Relaxed structures: Pmmn Cu3Al(021) on P63/mmc SrIn2P2(0001)

2 cells of Cu3Al(021) on 6 of SrIn2P2(0001), with [100] along [11-20]; the film is strained by +3.2% and −1.6% in the plane and −1.3% along its normal. The learned potential PET-MAD placed the film on the substrate, for up to three pairs of terminations. DFT then relaxed up to 6 Å on each side of the interface, with the rest of the substrate held and the rest of the film rigid, and the same atoms of each slab alone.

The interface (24 Al, 72 Cu, 36 In, 36 P and 18 Sr atoms), relaxed in r2SCAN+rVV10:
186
Lattice="4.1076 0 0 0 21.3436 0 0 0 51.2" pbc="T T F"
In 2.053 1.188 6.769
In 0 4.745 6.769
In 2.053 8.302 6.769
In 0 11.859 6.769
In 2.053 15.417 6.769
In 0 18.974 6.769
P 0 2.374 7.982
P 2.054 5.932 7.982
P 0 9.489 7.982
P 2.054 13.046 7.982
P 0 16.604 7.982
P 2.054 20.161 7.982
Sr 0 0.002 9.909
Sr 2.054 3.559 9.909
Sr 0 7.116 9.909
Sr 2.054 10.674 9.909
Sr 0 14.231 9.909
Sr 2.054 17.788 9.909
P 2.054 1.186 11.892
P 0 4.743 11.892
P 2.054 8.3 11.892
P 0 11.858 11.892
P 2.054 15.415 11.892
P 0 18.972 11.892
In 0 2.372 13.026
In 2.054 5.929 13.026
In 0 9.486 13.026
In 2.054 13.043 13.026
In 0 16.601 13.026
In 2.054 20.158 13.026
In 0 2.372 15.805
In 2.054 5.929 15.805
In 0 9.486 15.805
In 2.054 13.043 15.805
In 0 16.601 15.805
In 2.054 20.158 15.805
P 2.054 1.186 16.94
P 0 4.743 16.94
P 2.054 8.3 16.94
P 0 11.858 16.94
P 2.054 15.415 16.94
P 0 18.972 16.94
Sr 0 0 18.886
Sr 2.054 3.557 18.886
Sr 0 7.114 18.886
Sr 2.054 10.672 18.886
Sr 0 14.229 18.886
Sr 2.054 17.786 18.886
P 0 2.372 20.832
P 2.054 5.929 20.832
P 0 9.486 20.832
P 2.054 13.043 20.832
P 0 16.601 20.832
P 2.054 20.158 20.832
In 2.054 1.186 21.966
In 0 4.743 21.966
In 2.054 8.3 21.966
In 0 11.858 21.966
In 2.054 15.415 21.966
In 0 18.972 21.966
In 2.054 1.186 24.745
In 0 4.743 24.745
In 2.054 8.3 24.745
In 0 11.858 24.745
In 2.054 15.415 24.745
In 0 18.972 24.745
P 0 2.372 25.88
P 2.054 5.929 25.88
P 0 9.486 25.88
P 2.054 13.043 25.88
P 0 16.601 25.88
P 2.054 20.158 25.88
Sr 0.02 0.001 27.814
Sr 2.029 3.557 27.84
Sr 0.023 7.099 27.806
Sr 2.032 10.671 27.81
Sr 0.022 14.23 27.842
Sr 2.026 17.771 27.803
P 2.127 8.297 29.73
P 4.025 18.964 29.727
P 2.125 1.158 29.768
P 4.027 4.752 29.778
P 4.034 11.827 29.759
P 2.132 15.429 29.783
In 0.142 2.364 30.944
In 0.143 9.437 30.936
In 1.911 13.033 30.924
In 1.898 20.106 30.924
In 1.891 5.987 30.952
In 0.162 16.661 30.967
Cu 3.016 8.003 33.018
Cu 3.037 18.677 33.033
Cu 3.053 5.32 33.132
Cu 2.991 15.992 33.1
Al 3.069 0.035 33.199
Cu 3.052 2.691 33.202
Al 2.985 10.709 33.198
Cu 2.994 13.36 33.218
Cu 0.979 1.395 33.604
Al 1.002 4.01 33.63
Cu 0.992 6.672 33.568
Cu 0.936 9.337 33.559
Cu 0.963 12.066 33.612
Al 0.936 14.682 33.63
Cu 0.951 17.34 33.57
Cu 1.011 20.01 33.56
Al 3.044 6.699 35.194
Cu 3.008 9.306 35.234
Al 3.005 17.361 35.188
Cu 3.042 19.979 35.243
Cu 3.013 1.36 35.271
Cu 3.04 4.021 35.255
Cu 3.035 12.029 35.282
Cu 3.008 14.7 35.251
Cu 0.96 2.693 35.843
Cu 0.993 5.357 35.821
Cu 0.971 8.017 35.791
Al 0.965 10.653 35.782
Cu 0.98 13.368 35.841
Cu 0.948 16.028 35.825
Cu 0.97 18.685 35.786
Al 0.976 21.329 35.781
Al 3.02 2.684 37.406
Cu 3.038 5.336 37.391
Cu 3.021 8.004 37.374
Cu 3.021 10.659 37.376
Al 3.027 13.361 37.406
Cu 3.011 16.009 37.39
Cu 3.027 18.673 37.373
Cu 3.027 21.334 37.375
Cu 0.969 1.344 38.018
Cu 0.971 4.022 38.013
Al 0.97 6.67 38.014
Cu 0.971 9.348 38.026
Cu 0.969 12.015 38.018
Cu 0.971 14.694 38.013
Al 0.97 17.342 38.014
Cu 0.971 20.02 38.026
Cu 3.024 6.654 39.55
Cu 3.024 17.325 39.55
Cu 3.023 1.312 39.561
Cu 3.025 3.989 39.555
Al 3.024 9.334 39.56
Cu 3.023 11.983 39.561
Cu 3.025 14.661 39.555
Al 3.024 20.006 39.56
Cu 0.97 0.004 40.187
Al 0.97 2.652 40.176
Cu 0.971 5.331 40.182
Cu 0.969 7.994 40.183
Cu 0.97 10.675 40.187
Al 0.97 13.324 40.176
Cu 0.971 16.003 40.182
Cu 0.969 18.666 40.183
Cu 3.025 0.028 41.735
Cu 3.023 2.653 41.727
Al 3.024 5.343 41.728
Cu 3.023 7.989 41.715
Cu 3.025 10.7 41.735
Cu 3.023 13.325 41.727
Al 3.024 16.015 41.728
Cu 3.023 18.661 41.715
Cu 0.97 1.334 42.331
Cu 0.969 4 42.322
Cu 0.969 6.67 42.317
Al 0.969 9.332 42.347
Cu 0.97 12.006 42.331
Cu 0.969 14.671 42.322
Cu 0.969 17.342 42.317
Al 0.969 20.004 42.347
Cu 3.022 4.002 43.927
Cu 3.021 6.674 43.928
Cu 3.022 9.334 43.903
Cu 3.022 14.674 43.927
Cu 3.021 17.345 43.928
Cu 3.022 20.006 43.903
Al 3.021 1.348 44.014
Al 3.021 12.02 44.014
Cu 0.968 2.687 44.416
Cu 0.967 7.994 44.434
Cu 0.967 10.655 44.448
Cu 0.968 13.359 44.416
Cu 0.967 18.666 44.434
Cu 0.967 21.326 44.448
Al 0.966 5.335 44.491
Al 0.966 16.006 44.491

The strained slab of Pmmn Cu3Al(021) alone (24 Al and 72 Cu atoms), relaxed in r2SCAN+rVV10:
96
Lattice="4.1076 0 0 0 21.3436 0 0 0 25.6" pbc="T T F"
Cu 3.02 2.66 7.117
Cu 3.02 5.362 7.075
Cu 3.02 7.995 7.107
Al 3.02 10.658 7.056
Cu 3.02 13.331 7.117
Cu 3.02 16.034 7.075
Cu 3.02 18.667 7.107
Al 3.02 21.329 7.057
Al 0.966 3.995 7.515
Al 0.966 14.667 7.515
Cu 0.966 1.339 7.611
Cu 0.966 6.673 7.64
Cu 0.966 9.325 7.63
Cu 0.966 12.01 7.611
Cu 0.966 17.345 7.64
Cu 0.966 19.996 7.63
Cu 3.02 1.334 9.209
Cu 3.02 3.991 9.202
Al 3.02 6.668 9.19
Cu 3.02 9.334 9.239
Cu 3.02 12.006 9.209
Cu 3.02 14.663 9.202
Al 3.02 17.34 9.19
Cu 3.02 20.006 9.239
Al 0.966 0.003 9.822
Cu 0.966 2.687 9.816
Cu 0.966 5.298 9.826
Cu 0.966 8.013 9.847
Al 0.966 10.674 9.822
Cu 0.966 13.358 9.816
Cu 0.966 15.97 9.826
Cu 0.966 18.685 9.847
Al 3.02 2.675 11.377
Cu 3.02 5.33 11.379
Cu 3.02 8.002 11.379
Cu 3.02 10.666 11.381
Al 3.02 13.347 11.377
Cu 3.02 16.002 11.379
Cu 3.02 18.674 11.379
Cu 3.02 21.338 11.381
Cu 0.965 1.34 12.03
Cu 0.967 4.019 12.025
Al 0.966 6.666 12.026
Cu 0.967 9.345 12.038
Cu 0.965 12.012 12.03
Cu 0.967 14.691 12.025
Al 0.966 17.338 12.026
Cu 0.967 20.017 12.038
Cu 3.019 1.308 13.572
Cu 3.021 3.985 13.567
Cu 3.02 6.65 13.562
Al 3.02 9.33 13.572
Cu 3.019 11.98 13.572
Cu 3.021 14.657 13.567
Cu 3.02 17.322 13.562
Al 3.02 20.002 13.572
Cu 0.966 0 14.199
Al 0.966 2.649 14.188
Cu 0.968 5.327 14.194
Cu 0.965 7.99 14.194
Cu 0.966 10.672 14.199
Al 0.966 13.32 14.188
Cu 0.968 15.999 14.194
Cu 0.965 18.662 14.194
Cu 3.021 0.024 15.747
Cu 3.019 2.65 15.739
Al 3.02 5.339 15.739
Cu 3.019 7.986 15.727
Cu 3.021 10.696 15.747
Cu 3.019 13.321 15.739
Al 3.02 16.011 15.739
Cu 3.019 18.658 15.727
Cu 0.966 1.331 16.343
Cu 0.965 3.996 16.334
Cu 0.966 6.666 16.329
Cu 0.966 12.002 16.343
Cu 0.965 14.668 16.334
Cu 0.966 17.338 16.329
Al 0.965 9.328 16.359
Al 0.965 20 16.359
Cu 3.018 3.998 17.939
Cu 3.017 6.67 17.939
Cu 3.018 9.331 17.915
Cu 3.018 14.67 17.939
Cu 3.017 17.342 17.939
Cu 3.018 20.003 17.915
Al 3.017 1.345 18.026
Al 3.017 12.017 18.026
Cu 0.964 2.684 18.428
Cu 0.963 7.991 18.446
Cu 0.964 13.356 18.428
Cu 0.963 18.663 18.446
Al 0.962 5.331 18.503
Cu 0.963 10.651 18.459
Al 0.962 16.003 18.503
Cu 0.963 21.323 18.459
